Relaxed surfaces of Ti2NbSn (Fm-3m)

Miller indices refer to the conventional cell with roughly a = 6.6 Å. A slab's termination, or an adsorbate's site, needn't be the most stable one. Unless it was free, the lattice is the bulk crystal's, which may come from another functional.

A (110) slab (4 Nb, 4 Sn and 8 Ti atoms), relaxed in RPBE:
16
Lattice="4.7025 0 0 0 6.6504 0 0 0 21.8338" pbc="T T F"
Sn 0 0 7.27
Ti 2.351 1.746 7.491
Nb 0 3.325 7.453
Ti 2.351 4.904 7.491
Nb 2.351 0 9.695
Ti 0 1.714 9.652
Ti 0 4.936 9.652
Sn 2.351 3.325 9.905
Sn 0 0 11.929
Nb 0 3.325 12.139
Ti 2.351 1.611 12.181
Ti 2.351 5.039 12.181
Ti 0 1.579 14.343
Ti 0 5.071 14.343
Nb 2.351 0 14.381
Sn 2.351 3.325 14.564

A (110) slab with H added as an adsorbate (1 H, 8 Nb, 8 Sn and 16 Ti atoms), relaxed in RPBE with the first 16 atoms held:
33
Lattice="4.7025 6.6504 0 -4.7025 6.6504 0 0 0 21.8338" pbc="T T F"
Sn 0 0 6.02
Sn 0 6.65 6.02
Nb 0 3.325 6.203
Ti -2.351 4.904 6.241
Ti 2.351 4.904 6.241
Ti -2.351 8.397 6.241
Ti 2.351 8.397 6.241
Nb 0 9.976 6.203
Ti 0 1.714 8.402
Ti 0 4.936 8.402
Nb -2.351 6.65 8.445
Nb 2.351 6.65 8.445
Ti 0 8.365 8.402
Ti 0 11.586 8.402
Sn -2.351 3.325 8.655
Sn 2.351 3.325 8.655
Sn -4.701 6.65 10.698
Sn -0.017 6.65 10.702
Nb 0.002 3.316 10.881
Ti -2.35 5.026 10.908
Ti 2.337 5.041 10.929
Ti -2.35 8.275 10.908
Ti 2.337 8.26 10.929
Nb 0.002 9.985 10.881
Ti -0.008 1.542 13.149
Ti 0.005 5.038 13.096
Nb -2.337 6.65 13.083
Nb 2.272 6.65 13.134
Ti 0.005 8.263 13.096
Ti -0.008 11.759 13.149
Sn -2.353 3.328 13.3
Sn 2.349 3.322 13.3
H -4.054 6.65 14.196

A (110) slab with H added as an adsorbate (1 H, 8 Nb, 8 Sn and 16 Ti atoms), relaxed in RPBE with the first 16 atoms held:
33
Lattice="4.7025 6.6504 0 -4.7025 6.6504 0 0 0 21.8338" pbc="T T F"
Sn 0 0 6.02
Sn 0 6.65 6.02
Nb 0 3.325 6.203
Ti -2.351 4.904 6.241
Ti 2.351 4.904 6.241
Ti -2.351 8.397 6.241
Ti 2.351 8.397 6.241
Nb 0 9.976 6.203
Ti 0 1.714 8.402
Ti 0 4.936 8.402
Nb -2.351 6.65 8.445
Nb 2.351 6.65 8.445
Ti 0 8.365 8.402
Ti 0 11.586 8.402
Sn -2.351 3.325 8.655
Sn 2.351 3.325 8.655
Sn 0 0 10.692
Sn 0 6.65 10.691
Nb 0 3.316 10.876
Ti -2.352 5.039 10.923
Ti 2.352 5.039 10.923
Ti -2.352 8.261 10.923
Ti 2.352 8.261 10.923
Nb 0 9.985 10.876
Ti 0 1.577 13.101
Ti 0 5.054 13.107
Nb -2.353 6.65 13.128
Nb 2.353 6.65 13.128
Ti 0 8.247 13.107
Ti 0 11.724 13.101
Sn -2.351 3.325 13.303
Sn 2.351 3.325 13.303
H 0 6.65 14.199
